Relaxed point defects in La2Te2S (R-3m)

Each is one defect in a periodic cell, named by the atoms that it adds and removes. Nearby atoms may have rearranged, and its site needn't be the most stable one. Unless it was free, the lattice is the bulk crystal's, which may come from another functional.

La in place of one S atom (La21S9Te20, charge +1, atomic moments summing to 0.7 μB), loosely relaxed in r2SCAN+rVV10:
50
Lattice="-11.2121 3.884 0 -4.4848 -5.1786 -10.1725 -6.7272 -6.4733 10.1725" pbc="T T T"
La -13.394 -2.595 -8.45
La -8.96 -2.575 -8.363
Te -6.651 -3.922 -6.804
Te -15.707 -3.814 -6.82
Te -11.219 -3.927 -6.728
Te -13.504 -0.019 -6.749
Te -17.679 -4.959 -3.612
Te -11.195 -1.622 -3.551
Te -8.957 -5.27 -3.451
Te -13.398 -5.269 -3.44
Te -6.715 -1.25 -3.37
Te -15.593 -1.222 -3.445
La -19.734 -6.235 -1.854
La -11.245 0.793 -1.818
La -11.186 -6.463 -1.67
La -15.679 -6.369 -1.673
La -6.645 -6.374 -1.736
La -13.484 -2.691 -1.722
La -8.915 -2.704 -1.728
La -4.464 -2.566 -1.702
La -6.883 1.306 -1.603
S -17.85 -7.701 0.045
S -13.52 -7.718 -0.007
S -8.825 -7.711 0.002
S -15.696 -3.878 0.046
S -11.198 -3.921 0.045
S -6.685 -3.884 0.011
S -9.028 -0.151 -0.008
S -13.465 -0.134 -0.003
S -4.59 0.083 -0.026
La -11.191 -9.015 1.689
La -6.747 -1.316 1.746
La -2.303 -1.32 1.664
La -13.456 -5.192 1.819
La -8.928 -5.177 1.796
La -15.691 -1.303 1.786
La -11.202 -1.331 1.834
La -17.919 -5.165 1.855
Te -4.484 -2.572 3.436
Te -15.675 -6.479 3.537
Te -11.183 -6.494 3.464
Te -6.71 -6.444 3.514
Te -13.489 -2.602 3.48
Te -8.941 -2.599 3.51
Te -11.618 -3.698 6.66
Te -8.922 -7.724 6.758
Te -15.806 -3.861 6.766
Te -6.718 -3.93 6.831
La -9.445 -4.933 8.271
La -6.734 -6.472 8.598

La in place of one S atom (La21S9Te20, charge -1), loosely relaxed in r2SCAN+rVV10:
50
Lattice="-11.2121 3.884 0 -4.4848 -5.1786 -10.1725 -6.7272 -6.4733 10.1725" pbc="T T T"
La -13.421 -2.609 -8.48
La -8.964 -2.579 -8.401
Te -11.205 -3.922 -6.753
Te -6.669 -3.906 -6.785
Te -15.715 -3.833 -6.816
Te -13.503 -0.02 -6.779
Te -17.728 -5.007 -3.567
Te -11.201 -1.545 -3.522
Te -8.956 -5.256 -3.412
Te -13.399 -5.247 -3.41
Te -15.603 -1.236 -3.416
Te -6.715 -1.249 -3.358
La -19.808 -6.273 -1.772
La -11.192 -6.512 -1.663
La -15.683 -6.394 -1.666
La -6.65 -6.414 -1.714
La -13.452 -2.653 -1.698
La -8.936 -2.663 -1.718
La -4.449 -2.55 -1.686
La -11.227 0.887 -1.716
S -13.516 -7.685 0.014
S -8.84 -7.7 0.018
S -11.199 -3.915 0.039
S -6.693 -3.882 0
S -13.494 -0.114 0.019
S -8.983 -0.137 0.031
S -4.59 0.046 -0.003
S -17.838 -7.716 0.052
S -15.71 -3.889 0.053
La -2.297 -1.302 1.648
La -11.212 -9.036 1.655
La -6.742 -1.323 1.718
La -17.916 -5.167 1.828
La -13.454 -5.19 1.789
La -8.943 -5.193 1.765
La -15.687 -1.289 1.759
La -11.197 -1.336 1.799
Te -11.197 -6.489 3.437
Te -4.49 -2.579 3.434
Te -15.674 -6.485 3.509
Te -6.719 -6.447 3.486
Te -13.48 -2.587 3.461
Te -8.947 -2.612 3.484
Te -8.949 -7.748 6.725
Te -15.767 -3.878 6.732
Te -11.53 -3.74 6.688
Te -6.727 -3.909 6.757
La -9.354 -4.959 8.38
La -6.744 -6.483 8.497
La -13.59 -5.138 8.561

La in place of one S atom (La21S9Te20, charge +2, atomic moments summing to 1.3 μB), relaxed in r2SCAN+rVV10:
50
Lattice="-11.2121 3.884 0 -4.4848 -5.1786 -10.1725 -6.7272 -6.4733 10.1725" pbc="T T T"
La -13.226 -2.642 -8.382
La -8.903 -2.566 -8.389
Te -6.5 -4.01 -7.054
Te -15.712 -3.762 -6.97
Te -13.507 -0.028 -6.788
Te -11.082 -3.956 -6.679
Te -17.647 -4.962 -3.651
Te -11.213 -1.633 -3.634
Te -13.387 -5.286 -3.506
Te -8.948 -5.271 -3.508
Te -6.748 -1.252 -3.462
Te -15.599 -1.22 -3.525
La -6.636 -6.37 -1.785
La -19.705 -6.186 -1.832
La -13.496 -2.699 -1.789
La -8.936 -2.7 -1.789
La -4.51 -2.568 -1.795
La -11.295 0.737 -1.832
La -11.173 -6.466 -1.725
La -15.652 -6.364 -1.713
S -4.637 0.049 -0.054
S -17.815 -7.704 0.038
S -13.498 -7.676 -0.017
S -8.789 -7.643 0.003
S -15.687 -3.88 0.027
S -11.197 -3.928 0.006
S -6.692 -3.875 -0.018
S -13.532 -0.184 -0.024
S -9.004 -0.159 -0.023
La -11.075 -8.8 1.731
La -2.494 -1.497 1.678
La -13.437 -5.158 1.826
La -8.916 -5.141 1.818
La -15.73 -1.358 1.805
La -11.223 -1.356 1.793
La -6.765 -1.338 1.753
La -17.887 -5.16 1.868
Te -15.65 -6.49 3.534
Te -4.596 -2.659 3.533
Te -13.485 -2.573 3.515
Te -8.978 -2.56 3.53
Te -6.745 -6.469 3.572
Te -11.169 -6.37 3.557
Te -11.663 -3.675 6.586
Te -8.816 -7.644 6.918
Te -6.742 -4.091 6.98
Te -15.969 -3.771 6.966
La -9.513 -4.891 8.241
La -13.623 -5.194 8.49
La -6.752 -6.467 9.182

La in place of one Te atom (La21S10Te19, charge +3), relaxed in r2SCAN+rVV10:
50
Lattice="-11.2121 3.884 0 -4.4848 -5.1786 -10.1725 -6.7272 -6.4733 10.1725" pbc="T T T"
La -13.399 -2.606 -8.626
La -8.993 -2.584 -8.487
Te -11.251 -3.783 -6.757
Te -13.506 -0.022 -6.758
Te -6.661 -3.853 -6.706
Te -15.632 -3.764 -6.65
La -15.663 -1.188 -4.897
Te -17.817 -4.908 -3.453
Te -2.474 -1.557 -3.48
Te -8.775 -5.215 -3.442
Te -13.482 -4.969 -3.44
Te -6.623 -1.499 -3.439
Te -11.42 -1.411 -3.448
La -20.112 -6.426 -1.932
La -11.207 -6.408 -1.864
La -15.671 -6.441 -1.789
La -9.018 -2.599 -1.76
La -11.25 1.25 -1.845
La -6.744 -6.432 -1.466
La -13.462 -2.6 -1.458
La -4.554 -2.608 -1.451
S -13.443 -7.801 -0.06
S -17.923 -7.773 -0.049
S -8.942 -7.768 -0.001
S -8.996 -0.004 -0.027
S -4.433 -0.018 0.006
S -15.694 -3.981 0.098
S -11.239 -3.857 0.065
S -6.868 -3.824 0.092
S -13.352 0.045 0.097
La -11.207 -9.009 1.522
La -2.23 -1.292 1.654
La -17.873 -5.2 1.773
La -15.69 -1.296 1.801
La -11.2 -1.289 1.827
La -13.463 -5.234 1.858
La -9.012 -5.153 1.89
La -6.779 -1.279 1.852
Te -4.422 -2.538 3.421
Te -15.727 -6.565 3.508
Te -11.226 -6.622 3.475
Te -6.718 -6.508 3.462
Te -13.447 -2.587 3.479
Te -8.996 -2.55 3.569
Te -15.695 -3.913 6.673
Te -11.234 -3.856 6.674
Te -6.726 -3.842 6.658
La -8.977 -5.256 8.238
La -13.445 -5.244 8.298
S -6.72 -6.472 10.064

La in place of one Te atom (La21S10Te19, charge +5), loosely relaxed in r2SCAN+rVV10:
50
Lattice="-11.2121 3.884 0 -4.4848 -5.1786 -10.1725 -6.7272 -6.4733 10.1725" pbc="T T T"
La -13.412 -2.623 -8.484
La -9.018 -2.493 -8.415
Te -6.642 -3.806 -6.818
Te -13.554 0.021 -6.842
Te -15.547 -3.929 -6.632
Te -11.219 -3.668 -6.583
La -4.45 -2.456 -5.09
Te -17.952 -5.162 -3.628
Te -8.893 -5.161 -3.552
Te -13.52 -5.04 -3.538
Te -11.154 -1.426 -3.418
Te -6.576 -1.54 -3.088
Te -2.363 -1.605 -3.027
La -20.166 -6.607 -2.011
La -11.246 -6.466 -2.014
La -15.736 -6.48 -1.926
La -6.875 -6.617 -1.777
La -13.279 -2.671 -1.614
La -8.997 -2.736 -1.606
La -11.082 1.087 -1.628
La -4.508 -2.454 -0.856
S -8.928 -7.804 -0.156
S -17.944 -7.777 -0.07
S -13.512 -7.798 -0.135
S -15.736 -3.868 -0.105
S -11.161 3.799 -0.055
S -6.706 -4.151 -0.005
S -11.249 -3.962 -0.032
S -13.41 -0.169 0.097
S -8.933 -0.093 0.095
S -4.529 0.158 0.11
La -11.207 -9.095 1.225
La -13.564 -5.245 1.634
La -8.864 -5.256 1.744
La -17.931 -5.214 1.688
La -1.992 -1.327 1.849
La -15.715 -1.517 1.943
La -11.227 -1.406 1.931
La -6.876 -1.122 2.087
Te -4.427 -2.589 3.212
Te -11.259 -6.553 3.256
Te -15.735 -6.405 3.477
Te -13.437 -2.819 3.527
Te -6.819 -6.632 3.559
Te -8.993 -2.778 3.554
Te -6.804 -3.975 6.648
Te -11.288 -3.946 6.61
Te -15.717 -4.126 6.669
La -9.076 -5.16 8.339
La -13.436 -5.169 8.451

La in place of one Te atom (La21S10Te19, charge +4, atomic moments summing to 0.3 μB), loosely relaxed in r2SCAN+rVV10:
50
Lattice="-11.2121 3.884 0 -4.4848 -5.1786 -10.1725 -6.7272 -6.4733 10.1725" pbc="T T T"
La -13.398 -2.6 -8.638
La -9.011 -2.564 -8.509
Te -11.254 -3.765 -6.755
Te -13.517 -0.005 -6.781
Te -6.683 -3.835 -6.73
Te -15.641 -3.723 -6.645
La -15.678 -1.102 -4.943
Te -8.753 -5.215 -3.454
Te -17.83 -4.916 -3.453
Te -2.485 -1.607 -3.481
Te -13.492 -4.944 -3.443
Te -6.586 -1.524 -3.444
Te -11.392 -1.428 -3.439
La -20.125 -6.452 -1.955
La -11.207 -6.417 -1.903
La -15.669 -6.437 -1.802
La -8.988 -2.609 -1.764
La -11.247 1.238 -1.844
La -6.795 -6.475 -1.447
La -13.385 -2.628 -1.417
La -4.543 -2.563 -1.399
S -17.928 -7.766 -0.062
S -13.453 -7.792 -0.08
S -8.964 -7.767 -0.03
S -8.998 -0.014 -0.017
S -4.456 0.004 -0.019
S -15.699 -3.881 0.094
S -11.204 -3.867 0.054
S -6.782 -3.879 0.107
S -13.417 0.005 0.106
La -11.229 -9.008 1.482
La -2.227 -1.273 1.655
La -17.878 -5.205 1.768
La -13.443 -5.251 1.86
La -9.014 -5.172 1.902
La -11.172 -1.28 1.866
La -6.777 -1.253 1.864
La -15.701 -1.303 1.981
Te -11.225 -6.647 3.473
Te -6.776 -6.56 3.521
Te -15.727 -6.549 3.493
Te -13.388 -2.625 3.514
Te -4.414 -2.47 3.454
Te -8.976 -2.566 3.57
Te -6.728 -3.851 6.63
Te -15.717 -3.939 6.654
Te -11.244 -3.84 6.658
La -8.984 -5.259 8.194
La -13.451 -5.242 8.271
S -6.737 -6.485 10.053
